Relaxed surfaces of Y3SiSe2 (Immm)

Miller indices refer to the conventional cell with roughly a = 4.1 Å, b = 12.3 Å, c = 5.8 Å. A slab's termination, or an adsorbate's site, needn't be the most stable one. Unless it was free, the lattice is the bulk crystal's, which may come from another functional.

A (130) slab (10 Se, 5 Si and 15 Y atoms), relaxed in r2SCAN:
30
Lattice="5.7764 0 0 -2.8882 8.7367 0 0 0 27.1218" pbc="T T F"
Si 0 2.922 7.637
Se 0 8.679 7.646
Se 2.888 5.833 7.68
Y 0 0.068 7.929
Y 2.888 2.9 7.853
Y 0 5.704 7.885
Y 0 2.809 10.566
Y 2.888 0.001 10.663
Se 2.888 2.935 10.676
Se 0 5.787 10.663
Y 2.888 5.905 10.737
Si 2.888 8.731 10.668
Se 0 2.903 13.521
Y 2.888 8.676 13.493
Se 2.888 0.041 13.601
Y 2.888 3.005 13.629
Y 0 5.84 13.561
Si 2.888 5.84 13.561
Se 0 0.009 16.446
Y 2.888 5.776 16.385
Y 0 2.944 16.458
Si 2.888 2.95 16.454
Se 0 5.894 16.459
Y 2.888 0.135 16.556
Y 2.888 2.876 19.193
Y 0 5.977 19.237
Y 0 0.044 19.269
Se 2.888 5.848 19.442
Si 2.888 0.022 19.485
Se 0 3.001 19.476

A (001) slab (10 Se, 5 Si and 15 Y atoms), relaxed in r2SCAN:
30
Lattice="4.1072 0 0 0 12.3895 0 0 0 26.8529" pbc="T T F"
Se 2.054 2.052 7.523
Se 2.054 10.337 7.523
Si 2.054 6.195 7.606
Y 0 4.251 7.749
Y 0 8.139 7.749
Y 0 0 7.875
Y 2.054 1.95 10.55
Se 0 4.093 10.537
Se 0 8.296 10.537
Y 2.054 10.44 10.55
Si 0 0 10.576
Y 2.054 6.195 10.557
Y 0 0 13.426
Se 2.054 2.091 13.426
Y 0 4.245 13.426
Si 2.054 6.195 13.426
Y 0 8.145 13.426
Se 2.054 10.299 13.426
Si 0 0 16.277
Y 2.054 1.95 16.303
Se 0 4.093 16.316
Y 2.054 6.195 16.296
Se 0 8.296 16.316
Y 2.054 10.44 16.303
Y 0 0 18.978
Y 0 4.251 19.104
Y 0 8.139 19.104
Si 2.054 6.195 19.247
Se 2.054 2.052 19.33
Se 2.054 10.337 19.33

A (010) slab (6 Se, 3 Si and 9 Y atoms), relaxed in r2SCAN:
18
Lattice="4.1072 0 0 0 5.7764 0 0 0 31.8849" pbc="T T F"
Se 0 0 7.611
Y 0 2.888 7.97
Y 2.054 0 9.676
Si 2.054 2.888 9.772
Y 0 2.888 11.732
Se 0 0 11.839
Se 2.054 2.888 13.859
Y 2.054 0 13.984
Si 0 0 15.942
Y 0 2.888 15.942
Y 2.054 0 17.901
Se 2.054 2.888 18.026
Se 0 0 20.046
Y 0 2.888 20.153
Si 2.054 2.888 22.113
Y 2.054 0 22.209
Y 0 2.888 23.915
Se 0 0 24.274

A (150) slab (10 Se, 5 Si and 15 Y atoms), relaxed in r2SCAN:
30
Lattice="5.7764 0 0 -2.8882 11.992 0 0 0 25.2574" pbc="T T F"
Se 2.888 7.891 7.541
Y 0 8.038 7.855
Si 0 10.72 8.34
Y 2.888 10.609 8.55
Se 0 1.446 9.092
Y 2.888 1.308 9.333
Se 2.888 4.17 9.689
Y 0 4.193 9.985
Si 0 7.022 10.417
Y 2.888 7.015 10.351
Y 0 9.802 11.114
Se 2.888 9.874 11.283
Se 2.888 0.642 12.039
Y 0 0.744 12.066
Si 0 3.517 12.629
Y 2.888 3.517 12.629
Y 0 6.289 13.192
Se 2.888 6.391 13.219
Se 0 9.152 13.974
Y 2.888 9.224 14.143
Si 0 0.012 14.841
Y 2.888 0.018 14.906
Y 0 2.841 15.272
Se 2.888 2.863 15.568
Y 2.888 5.725 15.925
Se 0 5.588 16.165
Y 0 8.416 16.707
Si 2.888 8.305 16.917
Y 2.888 10.988 17.402
Se 0 11.134 17.717
